Relaxed structures: Fm-3m Ni(100) on I4/mmm TaNi2(001)

8 cells of Ni(100) on 5 of TaNi2(001), with [010] along [2-10]; the film is strained by +1.0% and +1.0% in the plane and −1.1% along its normal. The learned potential PET-MAD placed the film on the substrate, for up to three pairs of terminations. DFT then relaxed up to 6 Å on each side of the interface, with the rest of the substrate held and the rest of the film rigid, and the same atoms of each slab alone.

The interface (Ni86Ta15), relaxed in r2SCAN+rVV10:
101
Lattice="3.1348 6.2696 0 -6.2696 3.1348 0 0 0 35.84" pbc="T T F"
Ni -1.573 1.565 6.704
Ni -4.708 4.7 6.704
Ni -1.573 4.7 6.704
Ni 1.562 4.7 6.704
Ni -1.573 7.835 6.704
Ta -3.139 3.131 7.93
Ta -0.004 3.131 7.93
Ta -3.139 6.266 7.93
Ta -0.004 6.266 7.93
Ta 3.13 6.266 7.93
Ni -1.57 1.569 9.282
Ni -4.704 4.704 9.282
Ni -1.57 4.704 9.282
Ni 1.565 4.704 9.282
Ni -1.57 7.838 9.282
Ni -0.002 0.001 10.548
Ni -3.137 3.136 10.548
Ni -0.002 3.136 10.548
Ni -3.137 6.27 10.548
Ni -0.002 6.27 10.548
Ta -1.567 1.567 11.854
Ta -4.702 4.702 11.854
Ta -1.567 4.702 11.854
Ta 1.567 4.702 11.854
Ta -1.567 7.837 11.854
Ni 0.004 0.01 13.182
Ni -3.139 3.124 13.183
Ni -0.007 3.139 13.183
Ni -3.133 6.27 13.175
Ni 0.012 6.266 13.18
Ni -1.563 1.571 14.475
Ni -4.685 4.726 14.454
Ni -1.59 4.713 14.451
Ni 1.593 4.686 14.454
Ni -1.578 7.816 14.453
Ta -6.241 3.147 15.779
Ta -3.151 3.127 15.784
Ta -0.007 3.156 15.785
Ta 0.016 6.246 15.768
Ta -3.133 6.271 15.79
Ni -1.579 1.559 17.028
Ni -1.618 4.615 16.967
Ni -4.8 4.769 16.974
Ni 1.648 4.815 16.974
Ni -1.456 7.758 16.971
Ni -0.002 0.717 18.712
Ni -3.181 2.403 18.722
Ni -0.761 3.149 18.72
Ni 0.687 6.239 18.711
Ni 1.534 3.801 18.933
Ni -1.61 5.575 18.949
Ni -2.489 7.822 18.925
Ni -3.851 4.694 18.956
Ni -1.598 1.555 20.423
Ni 0.718 2.292 20.52
Ni -4.736 3.121 20.51
Ni -2.332 3.876 20.524
Ni -0.029 4.694 20.509
Ni 2.271 5.508 20.512
Ni -0.785 7.094 20.516
Ni -3.169 6.267 20.601
Ni -0.049 0.766 22.225
Ni -3.149 2.347 22.226
Ni -0.807 3.108 22.226
Ni 1.521 3.912 22.228
Ni -3.951 4.678 22.227
Ni -1.584 5.477 22.227
Ni 0.746 6.277 22.225
Ni -2.381 7.843 22.229
Ni -1.599 1.558 23.936
Ni 0.753 2.342 23.936
Ni -4.733 3.126 23.936
Ni -2.382 3.909 23.936
Ni -0.031 4.693 23.936
Ni 2.32 5.477 23.936
Ni -3.166 6.26 23.936
Ni -0.815 7.044 23.936
Ni -0.031 0.774 25.651
Ni -3.166 2.342 25.651
Ni -0.815 3.126 25.651
Ni 1.536 3.909 25.651
Ni -3.95 4.693 25.651
Ni -1.598 5.477 25.651
Ni 0.753 6.26 25.651
Ni -2.382 7.828 25.651
Ni -1.599 1.558 27.366
Ni 0.753 2.342 27.366
Ni -4.733 3.126 27.366
Ni -2.382 3.909 27.366
Ni -0.031 4.693 27.366
Ni 2.32 5.477 27.366
Ni -3.166 6.26 27.366
Ni -0.815 7.044 27.366
Ni -0.031 0.774 29.081
Ni -3.166 2.342 29.081
Ni -0.815 3.126 29.081
Ni 1.536 3.909 29.081
Ni -3.95 4.693 29.081
Ni -1.598 5.477 29.081
Ni 0.753 6.26 29.081
Ni -2.382 7.828 29.081

The strained slab of Fm-3m Ni(100) alone (Ni56), relaxed in r2SCAN+rVV10:
56
Lattice="3.1348 6.2696 0 -6.2696 3.1348 0 0 0 24" pbc="T T F"
Ni -0.028 0.775 6.912
Ni -3.163 2.343 6.912
Ni -0.812 3.126 6.912
Ni 1.54 3.91 6.912
Ni -3.946 4.694 6.912
Ni -1.595 5.478 6.912
Ni 0.756 6.261 6.912
Ni -2.379 7.829 6.912
Ni -1.595 1.559 8.554
Ni 0.756 2.343 8.555
Ni -4.73 3.126 8.554
Ni -2.379 3.91 8.551
Ni -0.028 4.694 8.554
Ni 2.323 5.478 8.551
Ni -3.163 6.261 8.554
Ni -0.811 7.045 8.555
Ni -0.028 0.775 10.288
Ni -3.162 2.343 10.288
Ni -0.812 3.127 10.288
Ni 1.54 3.911 10.288
Ni -3.946 4.694 10.288
Ni -1.595 5.477 10.288
Ni 0.757 6.261 10.288
Ni -2.38 7.829 10.288
Ni -1.595 1.559 12
Ni 0.756 2.343 12
Ni -4.73 3.126 12
Ni -2.379 3.91 12
Ni -0.028 4.694 12
Ni 2.323 5.478 12
Ni -3.163 6.261 12
Ni -0.811 7.045 12
Ni -0.028 0.775 13.715
Ni -3.163 2.343 13.715
Ni -0.811 3.127 13.715
Ni 1.54 3.91 13.715
Ni -3.946 4.694 13.715
Ni -1.595 5.478 13.715
Ni 0.756 6.261 13.715
Ni -2.379 7.829 13.715
Ni -1.595 1.559 15.43
Ni 0.756 2.343 15.43
Ni -4.73 3.126 15.43
Ni -2.379 3.91 15.43
Ni -0.028 4.694 15.43
Ni 2.323 5.478 15.43
Ni -3.163 6.261 15.43
Ni -0.811 7.045 15.43
Ni -0.028 0.775 17.144
Ni -3.163 2.343 17.144
Ni -0.811 3.127 17.144
Ni 1.54 3.91 17.144
Ni -3.946 4.694 17.144
Ni -1.595 5.478 17.144
Ni 0.756 6.261 17.144
Ni -2.379 7.829 17.144
